Relaxed structures: P4/mmm MnAl(001) on Fm-3m Na2O(111)

5 cells of MnAl(001) on 3 of Na2O(111), with [110] along [10-1]; the film is strained by +1.7% and −2.1% in the plane and +0.2% along its normal. The learned potential PET-MAD placed the film on the substrate, for up to three pairs of terminations. DFT then relaxed up to 6 Å on each side of the interface, with the rest of the substrate held and the rest of the film rigid, and the same atoms of each slab alone.

The interface (20 Al, 20 Mn, 36 Na and 18 O atoms), relaxed in r2SCAN+rVV10:
94
Lattice="3.8615 0 0 -1.9308 10.0325 0 0 0 46.08" pbc="T T F"
Na 1.936 3.339 6.621
Na 0.006 6.683 6.621
Na -1.925 10.027 6.621
O 1.936 1.113 7.444
O 0.005 4.457 7.444
O 1.936 7.802 7.444
Na 0.006 2.228 8.25
Na 1.937 5.572 8.25
Na 0.006 8.916 8.25
Na 1.931 1.112 9.827
Na 0 4.456 9.827
Na 1.931 7.8 9.827
O 0.003 2.228 10.606
O 1.934 5.572 10.606
O 0.003 8.917 10.606
Na 0 0 11.394
Na 1.931 3.344 11.394
Na 0 6.688 11.394
Na 0 2.229 12.97
Na 1.931 5.574 12.97
Na 0 8.918 12.97
O 0 0 13.759
O 1.931 3.344 13.759
O 0 6.688 13.759
Na 1.931 1.115 14.547
Na 0 4.459 14.547
Na 1.931 7.803 14.547
Na 0 0 16.123
Na 1.931 3.344 16.123
Na 0 6.688 16.123
O 1.931 1.115 16.912
O 0 4.459 16.912
O 1.931 7.803 16.912
Na 0 2.229 17.7
Na 1.931 5.574 17.7
Na 0 8.918 17.7
Na 1.93 1.119 19.288
Na -0.001 4.456 19.289
Na 1.931 7.804 19.288
O -0.002 2.229 20.083
O 1.93 5.571 20.076
O 0 8.921 20.076
Na -0.001 0.002 20.865
Na 1.928 3.343 20.879
Na 0 6.686 20.86
Na -0.004 2.22 22.48
Na 1.93 5.577 22.474
Na -0.001 8.926 22.465
O 3.86 0.008 23.235
O 0 6.692 23.21
O 1.928 3.336 23.251
Na 1.924 1.112 24.124
Na -0.002 4.445 24.082
Na 1.93 7.822 24.072
Mn 1.883 3.194 26.922
Mn -0.048 1.139 26.966
Mn -0.05 9.155 27.002
Mn -0.051 5.216 27.077
Mn 1.879 7.154 27.097
Al 1.881 1.166 28.756
Al -0.049 3.156 28.76
Al 1.881 5.154 28.82
Al -0.051 7.186 28.839
Al 1.881 9.197 28.796
Mn -0.05 1.166 30.549
Mn 1.881 3.153 30.56
Mn -0.05 5.156 30.566
Mn 1.881 7.185 30.574
Mn -0.05 9.2 30.567
Al 1.881 1.159 32.321
Al -0.05 3.166 32.321
Al 1.881 5.172 32.321
Al -0.05 7.178 32.321
Al 1.881 9.185 32.321
Mn -0.05 1.159 34.086
Mn 1.881 3.166 34.086
Mn -0.05 5.172 34.086
Mn 1.88 7.178 34.086
Mn -0.05 9.185 34.086
Al 1.881 1.159 35.85
Al -0.05 3.166 35.85
Al 1.881 5.172 35.85
Al -0.05 7.178 35.85
Al 1.881 9.185 35.85
Mn -0.05 1.159 37.615
Mn 1.881 3.166 37.615
Mn -0.05 5.172 37.615
Mn 1.88 7.178 37.615
Mn -0.05 9.185 37.615
Al 1.881 1.159 39.379
Al -0.05 3.166 39.379
Al 1.881 5.172 39.379
Al -0.05 7.178 39.379
Al 1.881 9.185 39.379

The strained slab of P4/mmm MnAl(001) alone (20 Al and 20 Mn atoms), relaxed in r2SCAN+rVV10:
40
Lattice="3.8615 0 0 -1.9308 10.0325 0 0 0 25.6" pbc="T T F"
Mn -0.056 1.161 6.624
Mn 1.875 3.167 6.624
Mn -0.056 5.174 6.624
Mn 1.875 7.18 6.624
Mn -0.056 9.187 6.624
Al 1.875 1.161 8.389
Al -0.056 3.167 8.389
Al 1.875 5.174 8.389
Al -0.056 7.18 8.389
Al 1.875 9.187 8.389
Mn -0.056 1.161 10.153
Mn 1.875 3.167 10.153
Mn -0.056 5.174 10.153
Mn 1.875 7.18 10.153
Mn -0.056 9.187 10.153
Al 1.875 1.161 11.918
Al -0.056 3.167 11.918
Al 1.875 5.174 11.918
Al -0.056 7.18 11.918
Al 1.875 9.187 11.918
Mn -0.056 1.161 13.682
Mn 1.875 3.167 13.682
Mn -0.056 5.174 13.682
Mn 1.875 7.18 13.682
Mn -0.056 9.187 13.682
Al 1.875 1.161 15.447
Al -0.056 3.167 15.447
Al 1.875 5.174 15.447
Al -0.056 7.18 15.447
Al 1.875 9.187 15.447
Mn -0.056 1.161 17.211
Mn 1.875 3.167 17.211
Mn -0.056 5.174 17.211
Mn 1.875 7.18 17.211
Mn -0.056 9.187 17.211
Al 1.875 1.161 18.976
Al -0.056 3.167 18.976
Al 1.875 5.174 18.976
Al -0.056 7.18 18.976
Al 1.875 9.187 18.976

The interface (20 Al, 20 Mn, 36 Na and 18 O atoms), relaxed in r2SCAN+rVV10:
94
Lattice="3.8615 0 0 -1.9308 10.0325 0 0 0 46.08" pbc="T T F"
Na 1.936 3.339 6.636
Na 0.006 6.683 6.636
Na -1.925 10.027 6.636
O 1.936 1.113 7.459
O 0.005 4.457 7.459
O 1.936 7.802 7.459
Na 0.006 2.228 8.265
Na 1.937 5.572 8.265
Na 0.006 8.916 8.265
Na 1.931 1.112 9.842
Na 0 4.456 9.842
Na 1.931 7.8 9.842
O 0.003 2.228 10.621
O 1.934 5.572 10.621
O 0.003 8.917 10.621
Na 0 0 11.409
Na 1.931 3.344 11.409
Na 0 6.688 11.409
Na 0 2.229 12.986
Na 1.931 5.574 12.986
Na 0 8.918 12.986
O 0 0 13.774
O 1.931 3.344 13.774
O 0 6.688 13.774
Na 1.931 1.115 14.562
Na 0 4.459 14.562
Na 1.931 7.803 14.562
Na 0 0 16.139
Na 1.931 3.344 16.139
Na 0 6.688 16.139
O 1.931 1.115 16.927
O 0 4.459 16.927
O 1.931 7.803 16.927
Na 0 2.229 17.715
Na 1.931 5.574 17.715
Na 0 8.918 17.715
Na 1.928 1.121 19.293
Na -0.002 4.459 19.294
Na 1.928 7.803 19.293
O -0.004 2.236 20.087
O 1.928 5.571 20.082
O -0.003 8.922 20.075
Na 3.858 0.006 20.856
Na 1.926 3.348 20.875
Na -0.003 6.688 20.862
Na -0.008 2.222 22.475
Na 1.926 5.58 22.477
Na -0.006 8.934 22.455
O 3.854 0.013 23.204
O 1.924 3.344 23.246
O -0.006 6.692 23.203
Na 1.922 1.119 24.124
Na -0.006 4.446 24.093
Na 1.924 7.83 24.061
Al -0.019 1.452 27.093
Al 1.912 3.487 27.059
Al -0.019 5.506 27.142
Al -0.019 9.467 27.131
Al 1.912 7.495 27.199
Mn 1.911 1.477 28.813
Mn -0.02 3.467 28.811
Mn 1.911 5.467 28.84
Mn 1.913 9.511 28.848
Mn -0.019 7.484 28.866
Al -0.019 1.473 30.61
Al 1.911 3.472 30.612
Al -0.019 5.474 30.614
Al 1.912 7.488 30.618
Al -0.019 9.501 30.616
Mn 1.912 1.469 32.38
Mn -0.019 3.475 32.38
Mn 1.912 5.482 32.38
Mn -0.019 7.488 32.38
Mn 1.912 9.495 32.38
Al -0.019 1.469 34.144
Al 1.912 3.475 34.144
Al -0.019 5.482 34.144
Al 1.912 7.488 34.144
Al -0.019 9.495 34.144
Mn 1.912 1.469 35.909
Mn -0.019 3.475 35.909
Mn 1.912 5.482 35.909
Mn -0.019 7.488 35.909
Mn 1.912 9.495 35.909
Al -0.019 1.469 37.673
Al 1.912 3.475 37.673
Al -0.019 5.482 37.673
Al 1.912 7.488 37.673
Al -0.019 9.495 37.673
Mn 1.912 1.469 39.438
Mn -0.019 3.475 39.438
Mn 1.912 5.482 39.438
Mn -0.019 7.488 39.438
Mn 1.912 9.495 39.438

The strained slab of P4/mmm MnAl(001) alone (20 Al and 20 Mn atoms), relaxed in r2SCAN+rVV10:
40
Lattice="3.8615 0 0 -1.9308 10.0325 0 0 0 25.6" pbc="T T F"
Al -0.02 1.469 6.663
Al 1.911 3.476 6.663
Al -0.02 5.482 6.663
Al 1.911 7.489 6.663
Al -0.02 9.495 6.663
Mn 1.911 1.469 8.37
Mn -0.02 3.476 8.37
Mn 1.911 5.482 8.37
Mn -0.02 7.489 8.37
Mn 1.911 9.495 8.37
Al -0.02 1.469 10.152
Al 1.911 3.476 10.152
Al -0.02 5.482 10.152
Al 1.911 7.489 10.152
Al -0.02 9.495 10.152
Mn 1.911 1.469 11.918
Mn -0.02 3.476 11.918
Mn 1.911 5.482 11.918
Mn -0.02 7.489 11.918
Mn 1.911 9.495 11.918
Al -0.02 1.469 13.682
Al 1.911 3.476 13.682
Al -0.02 5.482 13.682
Al 1.911 7.489 13.682
Al -0.02 9.495 13.682
Mn 1.911 1.469 15.447
Mn -0.02 3.476 15.447
Mn 1.911 5.482 15.447
Mn -0.02 7.489 15.447
Mn 1.911 9.495 15.447
Al -0.02 1.469 17.211
Al 1.911 3.476 17.211
Al -0.02 5.482 17.211
Al 1.911 7.489 17.211
Al -0.02 9.495 17.211
Mn 1.911 1.469 18.976
Mn -0.02 3.476 18.976
Mn 1.911 5.482 18.976
Mn -0.02 7.489 18.976
Mn 1.911 9.495 18.976
